Relaxed surfaces of Sc2CoSi2 (C2/m)

Miller indices refer to the conventional cell with roughly a = 9.7 Å, b = 4.0 Å, c = 9.4 Å, beta = 118.0°. A slab's termination, or an adsorbate's site, needn't be the most stable one. Unless it was free, the lattice is the bulk crystal's, which may come from another functional.

A (40-3) slab (12 Co, 24 Sc and 24 Si atoms, net moment 3.8 μB), relaxed in r2SCAN:
60
Lattice="3.9606 0 0 -1.9803 17.4429 0 0 0 28.5207" pbc="T T F"
Si 1.98 15.154 7.519
Sc 0 17.108 7.53
Si 1.98 2.263 8.211
Co 1.98 12.945 8.333
Sc 1.98 10.027 8.502
Sc 0 4.144 8.619
Si 0 11.885 8.615
Co 0 1.47 8.969
Sc 0 14.534 9.359
Si 1.98 16.602 9.438
Si 1.98 5.563 9.849
Sc 0 7.544 9.809
Co 1.98 3.27 10.311
Si 0 10.166 10.439
Sc 1.98 0.501 10.747
Sc 1.98 12.168 10.819
Si 0 2.466 11.066
Co 1.98 9.401 11.221
Si 1.98 7.106 11.745
Sc 0 5.103 11.8
Sc 1.98 15.511 12.103
Si 0 13.49 12.155
Co 0 11.155 12.559
Si 0 0.695 12.83
Sc 1.98 2.673 13.148
Sc 0 8.416 13.072
Si 1.98 10.387 13.361
Co 0 17.341 13.576
Si 0 15.023 14.047
Sc 1.98 13.017 14.095
Sc 1.98 5.989 14.426
Si 0 3.983 14.474
Co 0 1.666 14.945
Si 1.98 8.619 15.16
Sc 0 10.59 15.449
Sc 1.98 16.333 15.372
Si 1.98 0.868 15.69
Co 0 7.852 15.962
Sc 1.98 3.495 16.418
Si 0 5.516 16.366
Sc 0 13.903 16.72
Si 1.98 11.9 16.776
Co 1.98 9.605 17.299
Si 0 16.54 17.455
Sc 1.98 6.839 17.702
Sc 0 1.063 17.774
Si 0 8.84 18.081
Co 1.98 15.737 18.21
Sc 0 11.462 18.712
Si 1.98 13.443 18.671
Si 1.98 2.405 19.083
Sc 0 4.472 19.162
Co 1.98 0.093 19.552
Si 0 7.122 19.905
Sc 0 14.863 19.902
Sc 1.98 8.979 20.019
Co 1.98 6.061 20.188
Si 1.98 16.743 20.31
Sc 0 1.898 20.991
Si 1.98 3.852 21.002

A (110) slab (12 Co, 24 Sc and 24 Si atoms, net moment 5 μB), relaxed in r2SCAN with the first 20 atoms held:
60
Lattice="5.2952 0 0 2.1663 16.8486 0 0 0 25.035" pbc="T T F"
Sc 4.789 4.172 11.048
Sc 0.96 1.29 11.058
Sc 2.039 9.703 11.054
Sc 5.877 12.607 11.052
Sc 4.671 7.682 11.722
Sc 5.75 16.089 11.717
Co 2.186 3.593 12.037
Co 3.263 12.005 12.032
Si 3.739 1.89 12.326
Si 4.825 10.326 12.329
Si 2.079 7.636 12.825
Si 3.142 16.063 12.818
Si 3.292 5.507 12.886
Si 4.355 13.934 12.879
Si 0.528 2.831 13.378
Si 1.609 11.244 13.375
Co 2.082 1.129 13.667
Co 3.171 9.565 13.672
Sc 5.979 5.481 13.987
Sc 7.058 13.888 13.982
Sc 2.548 2.1 7.645
Sc 3.646 10.529 7.637
Sc 1.089 4.923 7.706
Sc 2.174 13.335 7.7
Sc 4.993 0.003 8.388
Sc 6.098 8.414 8.398
Si 5.22 2.663 8.539
Co 3.625 4.37 8.541
Si 6.306 11.082 8.527
Co 4.719 12.778 8.547
Si 3.505 8.366 9.175
Si 4.571 16.786 9.17
Si 4.731 6.273 9.269
Si 5.8 14.694 9.261
Si 1.977 3.585 9.826
Si 3.069 12.002 9.824
Co 3.582 1.89 10.034
Co 4.678 10.314 10.033
Sc 2.115 6.206 10.425
Sc 3.196 14.628 10.419
Sc 3.3 3.435 14.605
Sc 4.387 11.864 14.611
Sc 4.77 0.534 14.65
Sc 5.853 8.954 14.653
Sc 3.195 6.951 15.34
Sc 4.275 15.374 15.333
Co 0.661 2.858 15.647
Co 1.744 11.277 15.643
Si 2.255 1.227 15.927
Si 3.342 9.65 15.932
Si 1.833 4.737 16.483
Si 5.876 6.813 16.471
Si 2.908 13.163 16.476
Si 6.96 15.238 16.463
Co 0.485 0.411 16.996
Si 4.236 2.061 16.961
Co 1.57 8.838 17.005
Si 5.321 10.489 16.966
Sc 4.578 4.62 17.405
Sc 5.654 13.052 17.399

A (11-2) slab (16 Co, 32 Sc and 32 Si atoms, net moment 1.3 μB), relaxed in r2SCAN with the first 30 atoms held:
80
Lattice="5.2952 0 0 1.5368 19.9984 0 0 0 26.587" pbc="T T F"
Si 4.773 8.246 11.305
Si 2.874 18.242 11.297
Sc 1.251 0.979 11.97
Co 5.044 3.693 11.966
Sc 4.671 10.993 11.962
Co 3.171 13.704 11.961
Co 3.667 6.306 12.092
Sc 2.165 9.02 12.088
Co 1.782 16.294 12.097
Sc 5.577 19.004 12.096
Si 3.938 1.753 12.754
Si 2.079 11.756 12.761
Sc 2.441 4.003 13.07
Sc 5.853 13.991 13.075
Si 5.22 5.332 13.518
Si 3.344 15.341 13.512
Si 2.01 6.742 13.571
Si 5.423 16.731 13.577
Sc 4.789 8.071 14.019
Sc 2.914 18.081 14.015
Si 5.151 0.318 14.328
Si 3.292 10.321 14.336
Sc 5.065 3.054 15.001
Co 3.563 5.768 14.997
Sc 3.19 13.068 14.993
Co 1.689 15.779 14.992
Sc 2.559 1.081 15.127
Co 2.186 8.381 15.123
Sc 5.979 11.095 15.119
Co 5.596 18.368 15.128
Si 2.993 1.26 7.545
Si 1.119 11.254 7.545
Si 4.924 2.58 7.587
Si 3.049 12.576 7.586
Sc 2.426 3.951 7.981
Sc 5.846 13.95 7.974
Si 0.973 6.258 8.296
Si 4.388 16.254 8.293
Co 1.25 1.638 8.905
Sc 0.831 8.944 8.891
Co 4.677 11.638 8.911
Sc 4.242 18.943 8.897
Co 5.157 4.273 9.041
Co 3.275 14.276 9.034
Sc 1.796 16.9 9.05
Sc 3.68 6.902 9.055
Si 3.559 9.663 9.614
Si 1.67 19.658 9.608
Sc 3.941 1.946 10.111
Sc 2.064 11.948 10.11
Si 1.403 3.253 10.489
Si 3.499 4.661 10.543
Si 4.816 13.262 10.479
Si 1.618 14.66 10.54
Sc 0.995 6.009 11.013
Sc 4.411 16.014 11.012
Si 2.483 3.835 15.804
Si 5.912 13.843 15.804
Sc 0.951 6.062 16.097
Sc 4.367 16.06 16.1
Si 3.748 7.411 16.519
Si 1.871 17.411 16.521
Si 5.842 8.796 16.598
Si 3.962 18.791 16.605
Sc 5.113 0.115 17.065
Sc 3.233 10.116 17.063
Si 3.688 2.484 17.458
Si 1.814 12.486 17.459
Co 2.377 0.605 17.862
Co 5.792 10.609 17.859
Sc 3.542 5.193 18.037
Co 2.084 7.728 17.978
Sc 1.665 15.194 18.042
Co 5.504 17.728 17.983
Sc 1.081 3.105 18.128
Sc 4.498 13.109 18.123
Si 0.973 5.809 18.858
Si 4.389 15.812 18.862
Sc 4.825 8.115 18.964
Sc 2.94 18.114 18.968

A (40-1) slab (12 Co, 24 Sc and 24 Si atoms, net moment 5.8 μB), relaxed in r2SCAN with the first 31 atoms held:
60
Lattice="3.9606 0 0 1.9803 17.0219 0 0 0 30.6594" pbc="T T F"
Si 1.98 3.569 11.714
Sc 3.961 5.393 12.122
Sc 3.961 12.005 12.211
Co 1.98 14.38 12.457
Co 3.961 16.57 12.612
Sc 3.961 1.923 12.858
Sc 3.961 8.535 12.948
Si 1.98 10.358 13.356
Si 1.98 16.351 13.687
Si 1.98 6.7 13.758
Si 1.98 12.689 14.115
Sc 3.961 14.515 14.494
Sc 1.98 4.111 14.583
Co 3.961 6.482 14.829
Co 1.98 8.65 15.002
Sc 3.961 11.02 15.248
Sc 1.98 0.616 15.336
Si 3.961 2.443 15.715
Si 3.961 8.431 16.073
Si 1.98 15.803 16.144
Si 3.961 4.773 16.475
Sc 1.98 6.596 16.883
Sc 1.98 13.209 16.972
Co 3.961 15.584 17.218
Co 3.961 0.752 17.373
Sc 1.98 3.127 17.62
Sc 1.98 9.739 17.709
Si 3.961 11.562 18.117
Si 1.98 0.532 18.448
Si 3.961 7.904 18.519
Si 3.961 13.893 18.876
Sc 1.98 10.668 7.627
Sc 1.98 7.294 8.372
Si 3.961 9.133 8.623
Si 3.961 5.477 9.011
Si 3.961 11.47 9.348
Sc 3.961 2.953 9.886
Sc 1.98 13.219 9.959
Co 1.98 5.246 10.086
Co 3.961 7.452 10.246
Sc 1.98 9.826 10.538
Sc 1.98 16.485 10.748
Si 1.98 1.278 10.959
Si 1.98 7.206 11.318
Si 3.961 14.613 11.283
Sc 3.961 5.309 19.329
Sc 1.98 15.709 19.268
Co 1.98 7.681 19.597
Co 3.961 9.889 19.734
Sc 3.961 1.873 20.036
Sc 1.98 12.2 19.957
Si 1.98 3.687 20.533
Si 1.98 9.669 20.805
Si 1.98 0.02 20.912
Si 1.98 6.02 21.242
Sc 3.961 7.864 21.475
Co 3.961 0.16 21.9
Co 1.98 1.993 22.131
Sc 3.961 4.438 22.315
Si 3.961 1.952 23.115
